Relaxed structures: P42/mnm RuO2(100) on P42/mnm ZnSb2O6(100)

3 cells of RuO2(100) on 1 of ZnSb2O6(100), with [010] along [010]; the film is strained by +4.5% and −0.3% in the plane and −3.7% along its normal. The learned potential PET-MAD placed the film on the substrate, for up to three pairs of terminations. DFT then relaxed up to 6 Å on each side of the interface, with the rest of the substrate held and the rest of the film rigid, and the same atoms of each slab alone.

The interface (84 O, 18 Ru, 16 Sb and 8 Zn atoms), relaxed in r2SCAN+rVV10:
126
Lattice="4.6675 0 0 0 9.299 0 0 0 44.8" pbc="T T F"
O 2.943 2.947 6.652
O 2.948 6.352 6.653
O 3.112 0 6.814
Zn 2.572 4.65 7.491
Sb 2.387 1.566 7.801
Sb 2.388 7.731 7.8
O 1.287 0 8.516
O 1.242 3.003 8.595
O 1.242 6.295 8.593
O 3.711 4.65 9.219
O 3.666 1.577 9.265
O 3.665 7.724 9.266
Sb 4.65 3.098 10.1
Sb 4.65 6.203 10.099
Zn 0.031 0.002 10.153
O 0.945 1.612 11.022
O 0.886 4.651 10.971
O 0.945 7.689 11.021
O 3.271 3.051 11.533
O 3.272 6.248 11.535
O 3.228 0.001 11.577
Sb 2.334 1.559 12.452
Zn 2.334 4.65 12.452
Sb 2.334 7.74 12.452
O 1.449 0 13.336
O 1.404 3.04 13.382
O 1.404 6.259 13.382
O 3.737 1.609 13.855
O 3.783 4.65 13.901
O 3.737 7.689 13.855
Zn 0 0 14.785
Sb 0 3.091 14.785
Sb 0 6.208 14.785
O 0.93 1.609 15.715
O 0.885 4.65 15.67
O 0.93 7.689 15.715
O 3.218 0 16.235
O 3.264 3.04 16.189
O 3.264 6.259 16.189
Sb 2.334 1.559 17.119
Zn 2.334 4.65 17.119
Sb 2.334 7.74 17.119
O 1.449 0 18.004
O 1.404 3.04 18.049
O 1.404 6.259 18.049
O 3.737 1.609 18.523
O 3.737 7.689 18.523
O 3.783 4.65 18.568
Zn 0 0 19.453
Sb 0 3.091 19.453
Sb 0 6.208 19.453
O 0.882 4.65 20.34
O 0.923 1.611 20.387
O 0.924 7.688 20.386
O 3.208 0 20.888
O 3.26 3.039 20.851
O 3.259 6.26 20.85
Sb 2.333 1.554 21.784
Zn 2.353 4.65 21.774
Sb 2.333 7.745 21.784
O 1.446 0 22.677
O 1.429 3.046 22.722
O 1.429 6.253 22.722
O 3.742 1.602 23.169
O 3.837 4.65 23.222
O 3.741 7.698 23.17
Sb 0.008 3.069 24.1
Sb 0.008 6.231 24.1
Zn 4.657 0 24.165
O 0.906 4.65 25.023
O 0.872 1.607 25.069
O 0.871 7.694 25.069
O 3.099 0.001 25.496
O 3.207 3.097 25.469
O 3.207 6.204 25.469
Ru 2.354 1.534 26.399
Ru 2.394 4.65 26.431
Ru 2.354 7.767 26.399
O 1.463 0.001 27.249
O 1.494 3.118 27.267
O 1.494 6.183 27.267
O 3.799 1.548 27.638
O 3.799 7.753 27.638
O 3.813 4.65 27.654
Ru 4.666 0.001 28.521
Ru 0.012 3.1 28.521
Ru 0.012 6.201 28.521
O 0.865 1.55 29.416
O 0.865 4.65 29.419
O 0.865 7.751 29.416
O 3.191 0.001 29.786
O 3.197 3.099 29.784
O 3.197 6.202 29.784
Ru 2.34 1.552 30.678
Ru 2.34 4.651 30.676
Ru 2.34 7.75 30.678
O 1.483 0 31.565
O 1.483 3.1 31.565
O 1.483 6.2 31.565
O 3.819 1.555 31.926
O 3.819 4.655 31.926
O 3.819 7.754 31.926
Ru 4.667 3.094 32.824
Ru 4.667 6.194 32.824
Ru 4.667 9.293 32.824
O 0.853 1.544 33.714
O 0.853 4.644 33.714
O 0.853 7.744 33.714
O 3.186 3.098 34.094
O 3.186 6.198 34.094
O 3.186 9.298 34.094
Ru 2.328 1.548 34.983
Ru 2.328 4.648 34.983
Ru 2.328 7.747 34.983
O 1.481 3.098 35.893
O 1.481 6.197 35.893
O 1.481 9.297 35.893
O 3.765 1.545 36.292
O 3.765 4.645 36.292
O 3.765 7.745 36.292
Ru 0.078 3.092 37.147
Ru 0.078 6.192 37.147
Ru 0.078 9.292 37.147
O 0.605 1.542 38.105
O 0.605 4.642 38.105
O 0.605 7.742 38.105

The strained slab of P42/mnm RuO2(100) alone (36 O and 18 Ru atoms), relaxed in r2SCAN+rVV10:
54
Lattice="4.6675 0 0 0 9.299 0 0 0 25.92" pbc="T T F"
O 2.92 0.004 6.607
O 2.92 3.103 6.607
O 2.92 6.203 6.607
Ru 2.412 1.553 7.574
Ru 2.412 4.653 7.574
Ru 2.412 7.753 7.574
O 1.414 0.003 8.419
O 1.414 3.103 8.419
O 1.414 6.203 8.419
O 3.814 1.554 8.834
O 3.814 4.653 8.834
O 3.814 7.753 8.834
Ru 0.001 0.004 9.733
Ru 0.001 3.103 9.733
Ru 0.001 6.203 9.733
O 0.874 1.554 10.617
O 0.874 4.653 10.617
O 0.874 7.753 10.617
O 3.211 0.004 11.002
O 3.211 3.104 11.002
O 3.211 6.203 11.002
Ru 2.349 1.554 11.894
Ru 2.349 4.654 11.894
Ru 2.349 7.753 11.894
O 1.489 0.003 12.778
O 1.489 3.103 12.778
O 1.489 6.203 12.778
O 3.825 1.558 13.138
O 3.825 4.658 13.138
O 3.825 7.757 13.138
Ru 0.005 3.097 14.037
Ru 0.005 6.197 14.037
Ru 0.005 9.296 14.037
O 0.859 1.547 14.926
O 0.859 4.647 14.926
O 0.859 7.747 14.926
O 3.192 0.001 15.307
O 3.192 3.101 15.307
O 3.192 6.201 15.307
Ru 2.334 1.551 16.195
Ru 2.334 4.651 16.195
Ru 2.334 7.75 16.195
O 1.487 0.001 17.105
O 1.487 3.1 17.105
O 1.487 6.2 17.105
O 3.771 1.548 17.504
O 3.771 4.648 17.504
O 3.771 7.748 17.504
Ru 0.084 3.095 18.359
Ru 0.084 6.195 18.359
Ru 0.084 9.295 18.359
O 0.611 1.545 19.318
O 0.611 4.645 19.318
O 0.611 7.745 19.318
